Relaxed crystal structures

Ba(OCN)I (Pnma), relaxed in r2SCAN+rVV10:
{"group": "Pnma", "cell": {"a": 8.477, "b": 4.606, "c": 11.879}, "sites": [["Ba", "4c", 0.2354, 0.25, 0.1519], ["C", "4c", 0.1153, 0.25, 0.449], ["O", "4c", 0.0673, 0.25, 0.353], ["N", "4c", 0.1601, 0.25, 0.5437], ["I", "4c", 0.0931, 0.25, 0.8577]]}

BaC2O2N2 (R-3c), relaxed in r2SCAN+rVV10:
{"group": "R-3c", "cell": {"a": 7.087, "c": 39.799}, "sites": [["Ba", "6a", 0, 0, 0.25], ["Ba", "12c", 0, 0, 0.3509], ["C", "36f", 0.2022, 0.1653, 0.0383], ["N", "36f", 0.0379, 0.2107, 0.039], ["O", "36f", 0.3979, 0.3284, 0.0364]]}

BaC2O2N2 (R-3), relaxed in r2SCAN+rVV10:
{"group": "R-3", "cell": {"a": 7.082, "c": 19.947}, "sites": [["Ba", "3b", 0, 0, 0.5], ["Ba", "6c", 0, 0, 0.2982], ["C", "18f", 0.2026, 0.1652, 0.9233], ["N", "18f", 0.0384, 0.2111, 0.9219], ["O", "18f", 0.3984, 0.3278, 0.9277]]}

Ba5CaC12O12N12 (R-3), relaxed in r2SCAN+rVV10:
{"group": "R-3", "cell": {"a": 7.068, "c": 37.543}, "sites": [["Ca", "3a", 0, 0, 0], ["Ba", "3b", 0, 0, 0.5], ["Ba", "6c", 0, 0, 0.0989], ["Ba", "6c", 0, 0, 0.3911], ["C", "18f", 0.4605, 0.174, 0.0384], ["N", "18f", 0.6184, 0.1191, 0.0378], ["O", "18f", 0.2608, 0.0163, 0.0401], ["C", "18f", 0.8702, 0.4979, 0.1191], ["N", "18f", 0.7067, 0.5453, 0.1201], ["O", "18f", 0.0665, 0.6596, 0.1164]]}

Ba5SrC12O12N12 (R-3), relaxed in r2SCAN+rVV10:
{"group": "R-3", "cell": {"a": 7.079, "c": 38.516}, "sites": [["Sr", "3a", 0, 0, 0], ["Ba", "3b", 0, 0, 0.5], ["Ba", "6c", 0, 0, 0.0998], ["Ba", "6c", 0, 0, 0.3946], ["C", "18f", 0.4628, 0.1705, 0.0412], ["N", "18f", 0.6244, 0.1211, 0.0405], ["O", "18f", 0.2654, 0.0098, 0.0433], ["C", "18f", 0.8696, 0.4981, 0.1203], ["N", "18f", 0.7059, 0.5448, 0.1211], ["O", "18f", 0.0656, 0.6602, 0.1178]]}

BaCN2 (R-3m), relaxed in r2SCAN+rVV10:
{"group": "R-3m", "cell": {"a": 4.277, "c": 15.279}, "sites": [["Ba", "3a", 0, 0, 0], ["C", "3b", 0, 0, 0.5], ["N", "6c", 0, 0, 0.4194]]}

BaCO3 (R-3c), relaxed in r2SCAN+rVV10:
{"group": "R-3c", "cell": {"a": 5.385, "c": 20.048}, "sites": [["Ba", "6b", 0, 0, 0], ["C", "6a", 0, 0, 0.25], ["O", "18e", 0.2392, 0, 0.25]]}

Ba5CdC12O12N12 (R-3), relaxed in r2SCAN+rVV10:
{"group": "R-3", "cell": {"a": 7.063, "c": 37.157}, "sites": [["Cd", "3a", 0, 0, 0], ["Ba", "3b", 0, 0, 0.5], ["Ba", "6c", 0, 0, 0.0982], ["Ba", "6c", 0, 0, 0.3898], ["C", "18f", 0.4602, 0.1748, 0.0371], ["N", "18f", 0.6175, 0.1188, 0.0365], ["O", "18f", 0.26, 0.0163, 0.039], ["C", "18f", 0.8704, 0.4979, 0.1187], ["N", "18f", 0.7068, 0.5455, 0.1196], ["O", "18f", 0.0668, 0.6597, 0.1158]]}

Ba5CaC12O12N12 (R32), relaxed in r2SCAN+rVV10:
{"group": "R32", "cell": {"a": 7.056, "c": 37.835}, "sites": [["Ca", "3a", 0, 0, 0], ["Ba", "3b", 0, 0, 0.5], ["Ba", "6c", 0, 0, 0.0989], ["Ba", "6c", 0, 0, 0.3921], ["C", "18f", 0.4603, 0.1735, 0.0391], ["N", "18f", 0.6188, 0.1189, 0.0387], ["O", "18f", 0.2601, 0.0151, 0.0405], ["C", "18f", 0.8703, 0.4983, 0.1193], ["N", "18f", 0.7063, 0.5454, 0.1201], ["O", "18f", 0.067, 0.6609, 0.1169]]}

Ba5CaC12O12N12 (P-1), relaxed in r2SCAN+rVV10:
{"group": "P-1", "cell": {"a": 14.155, "b": 7.063, "c": 7.447, "alpha": 61.33, "beta": 90.2, "gamma": 120.01}, "sites": [["Ca", "1a", 0, 0, 0], ["Ba", "1d", 0.5, 0, 0], ["Ba", "2i", 0.9017, 0.5926, 0.6153], ["Ba", "2i", 0.3906, 0.5742, 0.6368], ["C", "2i", 0.1849, 0.0002, 0.2543], ["C", "2i", 0.3671, 0.1181, 0.2654], ["C", "2i", 0.3038, 0.3566, 0.271], ["C", "2i", 0.691, 0.0006, 0.2581], ["C", "2i", 0.8761, 0.1279, 0.241], ["C", "2i", 0.8182, 0.3797, 0.239], ["N", "2i", 0.2664, 0.9519, 0.255], ["N", "2i", 0.3929, 0.3367, 0.2543], ["N", "2i", 0.1995, 0.1975, 0.2652], ["N", "2i", 0.7726, 0.9572, 0.2439], ["N", "2i", 0.9022, 0.3406, 0.2406], ["N", "2i", 0.7118, 0.2186, 0.2401], ["O", "2i", 0.0865, 0.8397, 0.2517], ["O", "2i", 0.4433, 0.067, 0.2898], ["O", "2i", 0.3171, 0.5353, 0.2965], ["O", "2i", 0.5876, 0.8205, 0.2921], ["O", "2i", 0.9549, 0.0846, 0.2459], ["O", "2i", 0.8372, 0.5761, 0.2433]]}

Ba5SrC12O12N12 (P-1), relaxed in r2SCAN+rVV10:
{"group": "P-1", "cell": {"a": 14.164, "b": 7.079, "c": 7.605, "alpha": 62.14, "beta": 90.08, "gamma": 120}, "sites": [["Sr", "1a", 0, 0, 0], ["Ba", "1d", 0.5, 0, 0], ["Ba", "2i", 0.9004, 0.5943, 0.6108], ["Ba", "2i", 0.3945, 0.5847, 0.6215], ["C", "2i", 0.1864, 0.9941, 0.2615], ["C", "2i", 0.3692, 0.1167, 0.268], ["C", "2i", 0.3056, 0.3559, 0.2702], ["C", "2i", 0.6892, 0.9948, 0.2634], ["C", "2i", 0.8738, 0.1229, 0.2549], ["C", "2i", 0.8126, 0.3681, 0.2538], ["N", "2i", 0.2685, 0.9484, 0.2604], ["N", "2i", 0.3939, 0.3322, 0.2603], ["N", "2i", 0.2015, 0.1962, 0.2644], ["N", "2i", 0.7716, 0.9521, 0.2541], ["N", "2i", 0.8985, 0.3353, 0.2528], ["N", "2i", 0.7074, 0.207, 0.2519], ["O", "2i", 0.0872, 0.8282, 0.2664], ["O", "2i", 0.4469, 0.0702, 0.287], ["O", "2i", 0.3192, 0.5386, 0.2896], ["O", "2i", 0.5874, 0.8188, 0.2871], ["O", "2i", 0.953, 0.0809, 0.2638], ["O", "2i", 0.8292, 0.5596, 0.2625]]}

Ba5SrC12O12N12 (R32), relaxed in r2SCAN+rVV10:
{"group": "R32", "cell": {"a": 7.077, "c": 38.574}, "sites": [["Sr", "3a", 0, 0, 0], ["Ba", "3b", 0, 0, 0.5], ["Ba", "6c", 0, 0, 0.0998], ["Ba", "6c", 0, 0, 0.395], ["C", "18f", 0.463, 0.1701, 0.0414], ["N", "18f", 0.625, 0.1213, 0.0409], ["O", "18f", 0.2655, 0.0087, 0.0432], ["C", "18f", 0.8694, 0.4984, 0.1203], ["N", "18f", 0.7053, 0.5446, 0.121], ["O", "18f", 0.0655, 0.6612, 0.1181]]}

Ba5SrC12O12N12 (R3), relaxed in r2SCAN+rVV10:
{"group": "R3", "cell": {"a": 7.038, "c": 39.647}, "sites": [["Ba", "3a", 0, 0, 0.25], ["Ba", "3a", 0, 0, 0.7479], ["Sr", "3a", 0, 0, 0.3492], ["Ba", "3a", 0, 0, 0.1481], ["Ba", "3a", 0, 0, 0.6503], ["Ba", "3a", 0, 0, 0.8496], ["C", "9b", 0.1974, 0.1757, 0.0383], ["N", "9b", 0.0224, 0.2063, 0.039], ["O", "9b", 0.3891, 0.349, 0.0361], ["C", "9b", 0.7946, 0.8372, 0.9629], ["N", "9b", 0.9562, 0.7861, 0.962], ["O", "9b", 0.596, 0.6765, 0.9656], ["C", "9b", 0.1657, 0.2037, 0.4605], ["N", "9b", 0.2123, 0.039, 0.46], ["O", "9b", 0.3295, 0.401, 0.4623], ["C", "9b", 0.8336, 0.7966, 0.5379], ["N", "9b", 0.788, 0.962, 0.5385], ["O", "9b", 0.6695, 0.5997, 0.536]]}
